Relaxed crystal structures

HfSiO4 (I41/a), relaxed in PBE0:
{"group": "I4_1/a", "origin": 2, "cell": {"a": 4.718, "c": 10.447}, "sites": [["Si", "4a", 0, 0.25, 0.125], ["Hf", "4b", 0, 0.25, 0.625], ["O", "16f", 0.1574, -0.01, 0.2027]]}

BaLaAlHfO6 (R3), relaxed in r2SCAN:
{"group": "R3", "cell": {"a": 5.644, "c": 13.776}, "sites": [["Hf", "3a", 0, 0, 0], ["Al", "3a", 0, 0, 0.501], ["Ba", "3a", 0, 0, 0.2505], ["La", "3a", 0, 0, 0.7476], ["O", "9b", 0.8514, 0.6531, 0.9158], ["O", "9b", 0.118, 0.3458, 0.0871]]}

Hf2(BO4)(PO4) (I-4), relaxed in r2SCAN:
{"group": "I-4", "cell": {"a": 4.573, "c": 10.407}, "sites": [["B", "2a", 0, 0, 0], ["P", "2d", 0, 0.5, 0.75], ["Hf", "2b", 0, 0, 0.5], ["Hf", "2c", 0, 0.5, 0.25], ["O", "8g", 0.1458, 0.7544, 0.0754], ["O", "8g", 0.8571, 0.7537, 0.6756]]}

Hf2GeSiO8 (C2/m), relaxed in r2SCAN:
{"group": "C2/m", "cell": {"a": 9.015, "b": 6.627, "c": 9.019, "beta": 94.61}, "sites": [["Si", "4i", 0.1897, 0, 0.9371], ["Ge", "4i", 0.6851, 0, 0.4381], ["Hf", "4i", 0.4333, 0, 0.1823], ["Hf", "4i", 0.9419, 0, 0.6931], ["O", "8j", 0.1024, 0.1838, 0.8486], ["O", "4i", 0.1828, 0, 0.1162], ["O", "4i", 0.3708, 0, 0.936], ["O", "8j", 0.5852, 0.1883, 0.3396], ["O", "4i", 0.6935, 0, 0.6321], ["O", "4i", 0.877, 0, 0.4395]]}

Hf2GeSiO8 (P-1), relaxed in r2SCAN:
{"group": "P-1", "cell": {"a": 6.242, "b": 6.245, "c": 6.775, "alpha": 89.96, "beta": 89.93, "gamma": 65.68}, "sites": [["Si", "2i", -0.0002, 0.2495, 0.1266], ["Ge", "2i", 0.4994, 0.7507, 0.6234], ["Hf", "2i", 0.5019, 0.7487, 0.1218], ["Hf", "2i", -0.0016, 0.2515, 0.6289], ["O", "2i", 0.287, 0.1193, 0.0805], ["O", "2i", 0.8684, 0.5352, 0.1729], ["O", "2i", 0.966, 0.1256, 0.3346], ["O", "2i", 0.8764, 0.2199, 0.9182], ["O", "2i", 0.8007, 0.6105, 0.5698], ["O", "2i", 0.3615, 0.0531, 0.677], ["O", "2i", 0.4745, 0.6155, 0.8444], ["O", "2i", 0.3653, 0.7209, 0.4024]]}
